Relaxed structures from a DFT study of an adlayer of SiH on Pt(111)

They can include metastable forms and reference structures, such as a clean host or a free molecule. Learned potentials proposed many of the starting structures, and made any amorphous part.

A slab (HPt76Si), relaxed in rev-vdW-DF2 with the first 38 atoms held:
78
Lattice="12.1874 0 0 -6.0937 10.5546 0 0 0 25" pbc="T T F"
Pt 0 0 6
Pt 4.811 0.555 6
Pt 9.622 1.111 6
Pt 2.245 1.667 6
Pt 7.056 2.222 6
Pt -0.321 2.777 6
Pt 4.49 3.333 6
Pt 9.301 3.889 6
Pt 1.924 4.444 6
Pt 6.735 5 6
Pt -0.641 5.555 6
Pt 4.169 6.111 6
Pt -3.207 6.666 6
Pt 1.604 7.222 6
Pt 6.414 7.777 6
Pt -0.962 8.333 6
Pt 3.849 8.888 6
Pt -3.528 9.444 6
Pt 1.283 9.999 6
Pt 3.207 0.37 8.283
Pt 8.018 0.926 8.283
Pt 0.641 1.481 8.283
Pt 5.452 2.037 8.283
Pt 10.263 2.592 8.283
Pt 2.886 3.148 8.283
Pt 7.697 3.703 8.283
Pt 0.321 4.259 8.283
Pt 5.132 4.814 8.283
Pt -2.245 5.37 8.283
Pt 2.566 5.925 8.283
Pt 7.377 6.481 8.283
Pt 0 7.036 8.283
Pt 4.811 7.592 8.283
Pt -2.566 8.147 8.283
Pt 2.245 8.703 8.283
Pt -5.132 9.258 8.283
Pt -0.321 9.814 8.283
Pt 4.49 10.369 8.283
Pt 1.607 0.184 10.542
Pt 11.219 1.294 10.537
Pt 1.288 2.957 10.535
Pt -1.284 4.073 10.536
Pt 3.536 4.619 10.537
Pt 8.34 5.182 10.543
Pt 0.969 5.741 10.537
Pt 5.777 6.291 10.537
Pt -1.596 6.858 10.538
Pt 3.208 7.406 10.542
Pt -4.164 7.966 10.538
Pt 5.449 9.072 10.536
Pt 6.418 0.74 10.592
Pt 3.861 1.84 10.562
Pt 8.65 2.403 10.56
Pt 6.101 3.505 10.56
Pt 0.649 8.53 10.561
Pt -1.912 9.639 10.561
Pt 2.876 10.185 10.561
Pt 0.008 0.004 12.834
Pt 9.662 1.122 12.836
Pt 2.223 1.685 12.844
Pt -0.312 2.792 12.832
Pt 4.476 3.367 12.838
Pt 9.333 3.915 12.841
Pt 1.927 4.443 12.835
Pt 6.736 5.04 12.843
Pt -0.625 5.556 12.83
Pt 4.178 6.12 12.834
Pt -3.202 6.676 12.831
Pt 1.618 7.195 12.842
Pt 6.421 7.788 12.83
Pt -0.964 8.308 12.836
Pt 3.885 8.882 12.844
Pt -3.543 9.436 12.843
Pt 4.722 0.549 12.934
Pt 7.103 2.328 12.932
Pt 1.352 9.922 12.935
Si 6.429 0.751 14.461
H 6.431 0.75 15.957

A slab (HPt76Si), relaxed in rev-vdW-DF2 with the first 38 atoms held:
78
Lattice="12.1874 0 0 -6.0937 10.5546 0 0 0 25" pbc="T T F"
Pt 0 0 6
Pt 4.811 0.555 6
Pt 9.622 1.111 6
Pt 2.245 1.667 6
Pt 7.056 2.222 6
Pt -0.321 2.777 6
Pt 4.49 3.333 6
Pt 9.301 3.889 6
Pt 1.924 4.444 6
Pt 6.735 5 6
Pt -0.641 5.555 6
Pt 4.169 6.111 6
Pt -3.207 6.666 6
Pt 1.604 7.222 6
Pt 6.414 7.777 6
Pt -0.962 8.333 6
Pt 3.849 8.888 6
Pt -3.528 9.444 6
Pt 1.283 9.999 6
Pt 3.207 0.37 8.283
Pt 8.018 0.926 8.283
Pt 0.641 1.481 8.283
Pt 5.452 2.037 8.283
Pt 10.263 2.592 8.283
Pt 2.886 3.148 8.283
Pt 7.697 3.703 8.283
Pt 0.321 4.259 8.283
Pt 5.132 4.814 8.283
Pt -2.245 5.37 8.283
Pt 2.566 5.925 8.283
Pt 7.377 6.481 8.283
Pt 0 7.036 8.283
Pt 4.811 7.592 8.283
Pt -2.566 8.147 8.283
Pt 2.245 8.703 8.283
Pt -5.132 9.258 8.283
Pt -0.321 9.814 8.283
Pt 4.49 10.369 8.283
Pt 6.409 0.74 10.539
Pt 11.233 1.299 10.54
Pt 8.654 2.405 10.534
Pt -1.276 4.067 10.539
Pt 8.334 5.18 10.531
Pt 5.769 6.292 10.539
Pt -1.596 6.843 10.532
Pt 3.21 7.396 10.54
Pt -4.165 7.967 10.533
Pt 0.647 8.506 10.534
Pt 5.459 9.078 10.536
Pt -1.92 9.63 10.539
Pt 2.887 10.182 10.532
Pt 1.618 0.204 10.555
Pt 3.845 1.859 10.582
Pt 1.299 2.961 10.582
Pt 6.075 3.514 10.554
Pt 3.526 4.615 10.581
Pt 0.977 5.718 10.553
Pt 4.841 0.528 12.838
Pt 9.626 1.111 12.823
Pt 7.084 2.221 12.833
Pt -0.348 2.779 12.838
Pt 9.307 3.899 12.825
Pt 6.762 5.011 12.832
Pt -0.654 5.573 12.833
Pt 4.189 6.15 12.837
Pt -3.2 6.668 12.821
Pt 1.602 7.248 12.834
Pt 6.424 7.78 12.825
Pt -0.957 8.333 12.829
Pt 3.85 8.902 12.824
Pt -3.52 9.426 12.83
Pt 1.295 10.006 12.826
Pt 6.091 10.547 12.831
Pt 4.595 3.349 12.95
Pt 2.216 1.58 12.955
Pt 1.871 4.532 12.95
Si 2.894 3.16 14.482
H 2.894 3.16 15.975

A slab (H3Pt76Si3), relaxed in rev-vdW-DF2 with the first 38 atoms held:
82
Lattice="12.1874 0 0 -6.0937 10.5546 0 0 0 25" pbc="T T F"
Pt 0 0 6
Pt 4.811 0.555 6
Pt 9.622 1.111 6
Pt 2.245 1.667 6
Pt 7.056 2.222 6
Pt -0.321 2.777 6
Pt 4.49 3.333 6
Pt 9.301 3.889 6
Pt 1.924 4.444 6
Pt 6.735 5 6
Pt -0.641 5.555 6
Pt 4.169 6.111 6
Pt -3.207 6.666 6
Pt 1.604 7.222 6
Pt 6.414 7.777 6
Pt -0.962 8.333 6
Pt 3.849 8.888 6
Pt -3.528 9.444 6
Pt 1.283 9.999 6
Pt 3.207 0.37 8.283
Pt 8.018 0.926 8.283
Pt 0.641 1.481 8.283
Pt 5.452 2.037 8.283
Pt 10.263 2.592 8.283
Pt 2.886 3.148 8.283
Pt 7.697 3.703 8.283
Pt 0.321 4.259 8.283
Pt 5.132 4.814 8.283
Pt -2.245 5.37 8.283
Pt 2.566 5.925 8.283
Pt 7.377 6.481 8.283
Pt 0 7.036 8.283
Pt 4.811 7.592 8.283
Pt -2.566 8.147 8.283
Pt 2.245 8.703 8.283
Pt -5.132 9.258 8.283
Pt -0.321 9.814 8.283
Pt 4.49 10.369 8.283
Pt 11.295 1.287 10.537
Pt 3.454 4.635 10.541
Pt 5.728 6.239 10.523
Pt 3.155 7.42 10.526
Pt 5.464 9.032 10.521
Pt 2.919 10.213 10.522
Pt 1.643 0.129 10.584
Pt 6.464 0.789 10.552
Pt 3.852 1.832 10.569
Pt 8.736 2.447 10.598
Pt 1.328 2.94 10.591
Pt 6.085 3.472 10.595
Pt -1.231 4.09 10.574
Pt 8.333 5.127 10.58
Pt 0.9 5.778 10.569
Pt -1.66 6.888 10.579
Pt -4.18 7.888 10.556
Pt 0.6 8.576 10.556
Pt -1.936 9.649 10.6
Pt 9.852 1.037 12.844
Pt 6.258 7.613 12.827
Pt 3.845 8.878 12.83
Pt 1.441 10.191 12.842
Pt 5.186 1.019 12.943
Pt 0.069 2.384 12.92
Pt 4.097 3.434 12.851
Pt 6.305 4.914 12.889
Pt -0.709 6.033 12.948
Pt 3.923 6.154 12.858
Pt 1.549 7.446 12.858
Pt 6.16 10.304 12.867
Pt 2.482 1.236 13.023
Pt 1.693 4.618 12.987
Pt -3.439 6.333 12.956
Pt -0.897 8.72 12.973
Pt -3.66 9.009 12.999
Pt 7.455 2.39 13.059
Pt 9.881 3.766 13.063
Si -0.269 4.209 14.322
Si 8.042 4.419 14.313
Si -2.207 10.233 14.317
H -0.248 4.185 15.816
H 7.978 4.502 15.805
H -2.165 10.263 15.81

A slab (H3Pt76Si3), relaxed in rev-vdW-DF2 with the first 38 atoms held:
82
Lattice="12.1874 0 0 -6.0937 10.5546 0 0 0 25" pbc="T T F"
Pt 0 0 6
Pt 4.811 0.555 6
Pt 9.622 1.111 6
Pt 2.245 1.667 6
Pt 7.056 2.222 6
Pt -0.321 2.777 6
Pt 4.49 3.333 6
Pt 9.301 3.889 6
Pt 1.924 4.444 6
Pt 6.735 5 6
Pt -0.641 5.555 6
Pt 4.169 6.111 6
Pt -3.207 6.666 6
Pt 1.604 7.222 6
Pt 6.414 7.777 6
Pt -0.962 8.333 6
Pt 3.849 8.888 6
Pt -3.528 9.444 6
Pt 1.283 9.999 6
Pt 3.207 0.37 8.283
Pt 8.018 0.926 8.283
Pt 0.641 1.481 8.283
Pt 5.452 2.037 8.283
Pt 10.263 2.592 8.283
Pt 2.886 3.148 8.283
Pt 7.697 3.703 8.283
Pt 0.321 4.259 8.283
Pt 5.132 4.814 8.283
Pt -2.245 5.37 8.283
Pt 2.566 5.925 8.283
Pt 7.377 6.481 8.283
Pt 0 7.036 8.283
Pt 4.811 7.592 8.283
Pt -2.566 8.147 8.283
Pt 2.245 8.703 8.283
Pt -5.132 9.258 8.283
Pt -0.321 9.814 8.283
Pt 4.49 10.369 8.283
Pt 11.232 1.307 10.549
Pt 3.204 7.396 10.527
Pt 0.633 8.509 10.549
Pt 5.464 9.072 10.525
Pt 2.885 10.186 10.529
Pt 1.62 0.19 10.552
Pt 6.413 0.751 10.556
Pt 3.845 1.858 10.572
Pt 8.647 2.412 10.553
Pt 1.283 2.961 10.584
Pt 6.087 3.519 10.576
Pt -1.279 4.07 10.575
Pt 3.52 4.613 10.572
Pt 8.334 5.186 10.571
Pt 0.955 5.723 10.571
Pt 5.776 6.282 10.552
Pt -1.598 6.836 10.575
Pt -4.154 7.948 10.554
Pt -1.912 9.617 10.552
Pt 4.82 0.538 12.841
Pt 9.635 1.072 12.842
Pt 9.289 3.859 12.833
Pt 4.174 6.166 12.836
Pt 1.635 7.254 12.836
Pt 6.398 7.809 12.839
Pt 3.857 8.9 12.826
Pt -3.539 9.436 12.837
Pt 1.314 9.979 12.84
Pt 6.085 10.521 12.828
Pt 2.284 1.581 12.939
Pt 7.117 2.132 12.932
Pt -0.401 2.729 12.939
Pt 4.439 3.328 12.932
Pt 1.971 4.545 12.937
Pt 6.736 5.078 12.93
Pt -0.607 5.5 12.939
Pt -3.275 6.666 12.932
Pt -0.912 8.409 12.929
Si 1.293 2.977 14.472
Si 6.128 3.499 14.48
Si -1.601 6.872 14.485
H 1.297 2.979 15.968
H 6.132 3.494 15.977
H -1.593 6.871 15.982

A slab (H3Pt76Si3), relaxed in rev-vdW-DF2 with the first 38 atoms held:
82
Lattice="12.1874 0 0 -6.0937 10.5546 0 0 0 25" pbc="T T F"
Pt 0 0 6
Pt 4.811 0.555 6
Pt 9.622 1.111 6
Pt 2.245 1.667 6
Pt 7.056 2.222 6
Pt -0.321 2.777 6
Pt 4.49 3.333 6
Pt 9.301 3.889 6
Pt 1.924 4.444 6
Pt 6.735 5 6
Pt -0.641 5.555 6
Pt 4.169 6.111 6
Pt -3.207 6.666 6
Pt 1.604 7.222 6
Pt 6.414 7.777 6
Pt -0.962 8.333 6
Pt 3.849 8.888 6
Pt -3.528 9.444 6
Pt 1.283 9.999 6
Pt 3.207 0.37 8.283
Pt 8.018 0.926 8.283
Pt 0.641 1.481 8.283
Pt 5.452 2.037 8.283
Pt 10.263 2.592 8.283
Pt 2.886 3.148 8.283
Pt 7.697 3.703 8.283
Pt 0.321 4.259 8.283
Pt 5.132 4.814 8.283
Pt -2.245 5.37 8.283
Pt 2.566 5.925 8.283
Pt 7.377 6.481 8.283
Pt 0 7.036 8.283
Pt 4.811 7.592 8.283
Pt -2.566 8.147 8.283
Pt 2.245 8.703 8.283
Pt -5.132 9.258 8.283
Pt -0.321 9.814 8.283
Pt 4.49 10.369 8.283
Pt 1.647 0.14 10.547
Pt 6.474 0.798 10.523
Pt 8.763 2.451 10.548
Pt 5.737 6.26 10.524
Pt 3.183 7.44 10.524
Pt 0.631 8.591 10.54
Pt 5.481 9.055 10.52
Pt 2.947 10.243 10.53
Pt 11.333 1.329 10.573
Pt 3.859 1.876 10.552
Pt 1.326 2.988 10.611
Pt 6.054 3.501 10.589
Pt -1.192 4.112 10.58
Pt 3.45 4.654 10.591
Pt 8.347 5.12 10.575
Pt 0.93 5.796 10.625
Pt -1.619 6.887 10.56
Pt -4.157 7.894 10.561
Pt -1.93 9.666 10.596
Pt 6.421 4.926 12.848
Pt 1.631 7.533 12.84
Pt 6.305 7.656 12.839
Pt 3.905 8.962 12.832
Pt -5.972 10.365 12.835
Pt 5.196 0.982 12.862
Pt 9.879 1.143 12.863
Pt 2.55 1.184 12.898
Pt 7.436 2.447 12.873
Pt 9.74 3.875 12.941
Pt 4.013 6.213 12.858
Pt -3.518 6.375 12.948
Pt 1.508 10.284 12.874
Pt 0.1 2.495 13.046
Pt 4.136 3.454 12.988
Pt -0.756 6.177 13.029
Pt -0.761 8.912 12.955
Pt -3.542 9.11 13.006
Pt 1.623 4.837 13.188
Si -2.162 7.671 14.335
Si 2.235 2.928 14.358
Si -0.578 4.291 14.353
H 2.223 2.808 15.849
H -0.636 4.252 15.847
H -2.147 7.674 15.83

A slab (H3Pt76Si3), relaxed in rev-vdW-DF2 with the first 38 atoms held:
82
Lattice="12.1874 0 0 -6.0937 10.5546 0 0 0 25" pbc="T T F"
Pt 0 0 6
Pt 4.811 0.555 6
Pt 9.622 1.111 6
Pt 2.245 1.667 6
Pt 7.056 2.222 6
Pt -0.321 2.777 6
Pt 4.49 3.333 6
Pt 9.301 3.889 6
Pt 1.924 4.444 6
Pt 6.735 5 6
Pt -0.641 5.555 6
Pt 4.169 6.111 6
Pt -3.207 6.666 6
Pt 1.604 7.222 6
Pt 6.414 7.777 6
Pt -0.962 8.333 6
Pt 3.849 8.888 6
Pt -3.528 9.444 6
Pt 1.283 9.999 6
Pt 3.207 0.37 8.283
Pt 8.018 0.926 8.283
Pt 0.641 1.481 8.283
Pt 5.452 2.037 8.283
Pt 10.263 2.592 8.283
Pt 2.886 3.148 8.283
Pt 7.697 3.703 8.283
Pt 0.321 4.259 8.283
Pt 5.132 4.814 8.283
Pt -2.245 5.37 8.283
Pt 2.566 5.925 8.283
Pt 7.377 6.481 8.283
Pt 0 7.036 8.283
Pt 4.811 7.592 8.283
Pt -2.566 8.147 8.283
Pt 2.245 8.703 8.283
Pt -5.132 9.258 8.283
Pt -0.321 9.814 8.283
Pt 4.49 10.369 8.283
Pt 6.419 0.733 10.526
Pt 3.841 1.854 10.55
Pt -4.17 7.946 10.548
Pt 5.449 9.063 10.549
Pt -1.924 9.619 10.533
Pt 1.607 0.192 10.551
Pt 11.233 1.301 10.557
Pt 8.667 2.41 10.554
Pt 1.283 2.971 10.578
Pt 6.093 3.522 10.551
Pt -1.287 4.059 10.575
Pt 3.518 4.633 10.578
Pt 8.336 5.176 10.573
Pt 0.966 5.733 10.572
Pt 5.765 6.275 10.573
Pt -1.614 6.834 10.553
Pt 3.21 7.397 10.58
Pt 0.647 8.494 10.551
Pt 2.899 10.17 10.551
Pt 4.832 0.536 12.836
Pt 9.604 1.092 12.85
Pt 7.051 2.179 12.832
Pt 4.517 3.283 12.843
Pt -0.659 5.567 12.833
Pt 6.432 7.793 12.826
Pt -0.971 8.361 12.848
Pt -3.525 9.444 12.843
Pt 1.272 10.011 12.824
Pt -6.078 10.537 12.839
Pt 2.313 1.589 12.923
Pt -0.38 2.745 12.935
Pt 9.326 3.817 12.936
Pt 1.949 4.501 12.941
Pt 6.686 4.962 12.94
Pt 4.222 6.05 12.94
Pt -3.175 6.748 12.928
Pt 1.504 7.242 12.939
Pt 3.884 8.961 12.929
Si 1.301 2.932 14.483
Si 8.363 5.202 14.49
Si 3.2 7.412 14.478
H 1.311 2.922 15.98
H 8.373 5.217 15.987
H 3.195 7.417 15.974

A slab (H6Pt76Si6), relaxed in rev-vdW-DF2 with the first 38 atoms held:
88
Lattice="12.1874 0 0 -6.0937 10.5546 0 0 0 25" pbc="T T F"
Pt 0 0 6
Pt 4.811 0.555 6
Pt 9.622 1.111 6
Pt 2.245 1.667 6
Pt 7.056 2.222 6
Pt -0.321 2.777 6
Pt 4.49 3.333 6
Pt 9.301 3.889 6
Pt 1.924 4.444 6
Pt 6.735 5 6
Pt -0.641 5.555 6
Pt 4.169 6.111 6
Pt -3.207 6.666 6
Pt 1.604 7.222 6
Pt 6.414 7.777 6
Pt -0.962 8.333 6
Pt 3.849 8.888 6
Pt -3.528 9.444 6
Pt 1.283 9.999 6
Pt 3.207 0.37 8.283
Pt 8.018 0.926 8.283
Pt 0.641 1.481 8.283
Pt 5.452 2.037 8.283
Pt 10.263 2.592 8.283
Pt 2.886 3.148 8.283
Pt 7.697 3.703 8.283
Pt 0.321 4.259 8.283
Pt 5.132 4.814 8.283
Pt -2.245 5.37 8.283
Pt 2.566 5.925 8.283
Pt 7.377 6.481 8.283
Pt 0 7.036 8.283
Pt 4.811 7.592 8.283
Pt -2.566 8.147 8.283
Pt 2.245 8.703 8.283
Pt -5.132 9.258 8.283
Pt -0.321 9.814 8.283
Pt 4.49 10.369 8.283
Pt 3.162 7.406 10.501
Pt 5.473 9.015 10.502
Pt 2.925 10.219 10.502
Pt 1.648 0.124 10.56
Pt 6.444 0.797 10.56
Pt 11.314 1.308 10.565
Pt 3.849 1.845 10.591
Pt 8.695 2.438 10.622
Pt 1.323 2.947 10.634
Pt 6.071 3.478 10.636
Pt -1.228 4.08 10.553
Pt 3.464 4.61 10.557
Pt 8.325 5.125 10.552
Pt 0.915 5.746 10.614
Pt 5.75 6.197 10.567
Pt -1.639 6.891 10.551
Pt -4.154 7.907 10.621
Pt 0.586 8.581 10.567
Pt -1.935 9.664 10.636
Pt 9.892 1.008 12.833
Pt 3.892 6.166 12.823
Pt 1.555 7.473 12.826
Pt 6.211 7.577 12.829
Pt 3.853 8.871 12.809
Pt 1.498 10.19 12.82
Pt 6.18 10.253 12.822
Pt 2.491 1.036 13.02
Pt 5.229 1.048 13.016
Pt 3.851 3.413 13.009
Pt 9.863 3.738 12.982
Pt -0.801 6.078 12.97
Pt -3.592 6.233 12.982
Pt 0.076 2.378 13.084
Pt 6.218 4.835 13.09
Pt -0.822 8.838 13.079
Pt 7.586 2.342 13.286
Pt 1.544 4.802 13.254
Pt -3.665 8.9 13.287
Si 2.036 2.822 14.433
Si 5.617 2.92 14.438
Si -0.516 4.248 14.405
Si 8.132 4.417 14.412
Si -2.137 7.391 14.407
Si -2.175 10.314 14.438
H 2.092 2.72 15.924
H 5.486 2.93 15.928
H -0.614 4.242 15.897
H 8.183 4.518 15.904
H -2.068 7.303 15.899
H -2.099 10.416 15.928

A slab (H6Pt76Si6), relaxed in rev-vdW-DF2 with the first 38 atoms held:
88
Lattice="12.1874 0 0 -6.0937 10.5546 0 0 0 25" pbc="T T F"
Pt 0 0 6
Pt 4.811 0.555 6
Pt 9.622 1.111 6
Pt 2.245 1.667 6
Pt 7.056 2.222 6
Pt -0.321 2.777 6
Pt 4.49 3.333 6
Pt 9.301 3.889 6
Pt 1.924 4.444 6
Pt 6.735 5 6
Pt -0.641 5.555 6
Pt 4.169 6.111 6
Pt -3.207 6.666 6
Pt 1.604 7.222 6
Pt 6.414 7.777 6
Pt -0.962 8.333 6
Pt 3.849 8.888 6
Pt -3.528 9.444 6
Pt 1.283 9.999 6
Pt 3.207 0.37 8.283
Pt 8.018 0.926 8.283
Pt 0.641 1.481 8.283
Pt 5.452 2.037 8.283
Pt 10.263 2.592 8.283
Pt 2.886 3.148 8.283
Pt 7.697 3.703 8.283
Pt 0.321 4.259 8.283
Pt 5.132 4.814 8.283
Pt -2.245 5.37 8.283
Pt 2.566 5.925 8.283
Pt 7.377 6.481 8.283
Pt 0 7.036 8.283
Pt 4.811 7.592 8.283
Pt -2.566 8.147 8.283
Pt 2.245 8.703 8.283
Pt -5.132 9.258 8.283
Pt -0.321 9.814 8.283
Pt 4.49 10.369 8.283
Pt 11.279 1.286 10.543
Pt 3.463 4.644 10.527
Pt 3.152 7.438 10.531
Pt 5.434 9.013 10.53
Pt 2.906 10.217 10.543
Pt 1.631 0.101 10.553
Pt 6.453 0.789 10.584
Pt 3.86 1.839 10.565
Pt 8.702 2.431 10.641
Pt 1.336 2.943 10.598
Pt 6.095 3.471 10.623
Pt -1.241 4.08 10.574
Pt 8.332 5.121 10.555
Pt 0.88 5.787 10.574
Pt 5.746 6.201 10.563
Pt -1.652 6.891 10.575
Pt -4.176 7.894 10.611
Pt 0.573 8.604 10.586
Pt -1.947 9.656 10.619
Pt 3.866 6.143 12.834
Pt 1.514 7.448 12.829
Pt 6.21 7.589 12.831
Pt 6.176 10.3 12.826
Pt 9.891 1.108 12.904
Pt 0.065 2.417 12.934
Pt 3.827 3.416 12.909
Pt 1.424 10.186 12.93
Pt 5.171 1.078 12.998
Pt 2.407 1.181 12.967
Pt 1.58 4.719 13.028
Pt -0.801 6.1 13.043
Pt -3.586 6.263 12.981
Pt 3.875 8.818 12.954
Pt 9.886 3.805 13.07
Pt 6.21 4.857 13.07
Pt -0.886 8.869 13.081
Pt -3.676 8.972 13.206
Pt 7.542 2.417 13.287
Si 5.531 2.966 14.409
Si -0.315 4.212 14.367
Si 8.105 4.47 14.433
Si -2.186 7.448 14.417
Si -2.304 10.424 14.398
Si 3.052 10.249 14.547
H 5.387 2.995 15.898
H -0.305 4.163 15.864
H 8.102 4.578 15.926
H -2.167 7.411 15.913
H -2.243 10.496 15.892
H 3.058 10.258 16.043

A slab (H6Pt76Si6), relaxed in rev-vdW-DF2 with the first 38 atoms held:
88
Lattice="12.1874 0 0 -6.0937 10.5546 0 0 0 25" pbc="T T F"
Pt 0 0 6
Pt 4.811 0.555 6
Pt 9.622 1.111 6
Pt 2.245 1.667 6
Pt 7.056 2.222 6
Pt -0.321 2.777 6
Pt 4.49 3.333 6
Pt 9.301 3.889 6
Pt 1.924 4.444 6
Pt 6.735 5 6
Pt -0.641 5.555 6
Pt 4.169 6.111 6
Pt -3.207 6.666 6
Pt 1.604 7.222 6
Pt 6.414 7.777 6
Pt -0.962 8.333 6
Pt 3.849 8.888 6
Pt -3.528 9.444 6
Pt 1.283 9.999 6
Pt 3.207 0.37 8.283
Pt 8.018 0.926 8.283
Pt 0.641 1.481 8.283
Pt 5.452 2.037 8.283
Pt 10.263 2.592 8.283
Pt 2.886 3.148 8.283
Pt 7.697 3.703 8.283
Pt 0.321 4.259 8.283
Pt 5.132 4.814 8.283
Pt -2.245 5.37 8.283
Pt 2.566 5.925 8.283
Pt 7.377 6.481 8.283
Pt 0 7.036 8.283
Pt 4.811 7.592 8.283
Pt -2.566 8.147 8.283
Pt 2.245 8.703 8.283
Pt -5.132 9.258 8.283
Pt -0.321 9.814 8.283
Pt 4.49 10.369 8.283
Pt 6.48 0.763 10.525
Pt 5.731 6.21 10.538
Pt 3.179 7.415 10.549
Pt 5.47 9.019 10.529
Pt 2.966 10.204 10.53
Pt 1.65 0.123 10.564
Pt 11.336 1.317 10.576
Pt 3.838 1.838 10.567
Pt 8.751 2.442 10.585
Pt 1.319 2.97 10.621
Pt 6.065 3.446 10.596
Pt -1.221 4.103 10.571
Pt 3.454 4.64 10.581
Pt 8.327 5.131 10.572
Pt 0.925 5.781 10.623
Pt -1.638 6.885 10.559
Pt -4.15 7.902 10.615
Pt 0.613 8.562 10.588
Pt -1.929 9.644 10.615
Pt 6.292 7.567 12.798
Pt 1.508 10.214 12.816
Pt 6.231 10.257 12.843
Pt 5.254 1.033 12.919
Pt 9.92 1.036 12.858
Pt 6.285 4.807 12.922
Pt 1.536 7.45 12.928
Pt 3.923 8.934 12.94
Pt 2.555 1.039 13.001
Pt 4.042 3.379 12.951
Pt 9.881 3.715 13.038
Pt -0.796 6.038 12.986
Pt 3.993 6.102 12.955
Pt -0.817 8.814 13.046
Pt 7.502 2.336 13.053
Pt 0.139 2.363 13.109
Pt -3.563 6.187 13.06
Pt 1.597 4.723 13.167
Pt -3.606 8.891 13.289
Si 2.217 2.846 14.392
Si -0.449 4.224 14.411
Si 8.016 4.251 14.367
Si -2.095 7.382 14.433
Si -2.095 10.335 14.412
Si 3.148 7.511 14.558
H 2.272 2.779 15.886
H -0.482 4.241 15.908
H 7.98 4.287 15.863
H -1.991 7.337 15.926
H -1.989 10.435 15.9
H 3.151 7.53 16.055

A slab (H6Pt76Si6), relaxed in rev-vdW-DF2 with the first 38 atoms held:
88
Lattice="12.1874 0 0 -6.0937 10.5546 0 0 0 25" pbc="T T F"
Pt 0 0 6
Pt 4.811 0.555 6
Pt 9.622 1.111 6
Pt 2.245 1.667 6
Pt 7.056 2.222 6
Pt -0.321 2.777 6
Pt 4.49 3.333 6
Pt 9.301 3.889 6
Pt 1.924 4.444 6
Pt 6.735 5 6
Pt -0.641 5.555 6
Pt 4.169 6.111 6
Pt -3.207 6.666 6
Pt 1.604 7.222 6
Pt 6.414 7.777 6
Pt -0.962 8.333 6
Pt 3.849 8.888 6
Pt -3.528 9.444 6
Pt 1.283 9.999 6
Pt 3.207 0.37 8.283
Pt 8.018 0.926 8.283
Pt 0.641 1.481 8.283
Pt 5.452 2.037 8.283
Pt 10.263 2.592 8.283
Pt 2.886 3.148 8.283
Pt 7.697 3.703 8.283
Pt 0.321 4.259 8.283
Pt 5.132 4.814 8.283
Pt -2.245 5.37 8.283
Pt 2.566 5.925 8.283
Pt 7.377 6.481 8.283
Pt 0 7.036 8.283
Pt 4.811 7.592 8.283
Pt -2.566 8.147 8.283
Pt 2.245 8.703 8.283
Pt -5.132 9.258 8.283
Pt -0.321 9.814 8.283
Pt 4.49 10.369 8.283
Pt 11.306 1.299 10.525
Pt 3.463 4.662 10.549
Pt 3.158 7.422 10.546
Pt 5.454 9.016 10.531
Pt 2.935 10.202 10.524
Pt 1.649 0.103 10.556
Pt 6.455 0.785 10.562
Pt 3.86 1.836 10.567
Pt 8.702 2.438 10.625
Pt 1.346 2.96 10.597
Pt 6.084 3.471 10.614
Pt -1.235 4.089 10.566
Pt 8.323 5.125 10.561
Pt 0.888 5.803 10.593
Pt 5.736 6.202 10.572
Pt -1.649 6.885 10.576
Pt -4.165 7.895 10.605
Pt 0.596 8.577 10.604
Pt -1.923 9.647 10.621
Pt 9.899 1.063 12.82
Pt 6.259 7.604 12.81
Pt 1.496 10.225 12.823
Pt 6.213 10.303 12.846
Pt 0.088 2.385 12.946
Pt 3.881 3.407 12.899
Pt 3.946 6.123 12.932
Pt 3.907 8.959 12.934
Pt 5.218 1.079 13.013
Pt 2.446 1.179 12.965
Pt 1.599 4.682 13.013
Pt 6.284 4.835 13.039
Pt -0.79 6.079 13.04
Pt -3.548 6.26 12.992
Pt 1.503 7.458 12.951
Pt 9.914 3.762 13.05
Pt -0.837 8.883 13.089
Pt -3.626 8.973 13.197
Pt 7.597 2.373 13.299
Si 5.59 2.972 14.406
Si -0.297 4.194 14.358
Si 8.156 4.445 14.428
Si -2.141 7.453 14.419
Si -2.268 10.429 14.402
Si 3.138 7.537 14.553
H 5.443 3.033 15.894
H -0.288 4.15 15.855
H 8.149 4.557 15.921
H -2.121 7.419 15.916
H -2.219 10.501 15.896
H 3.166 7.548 16.05
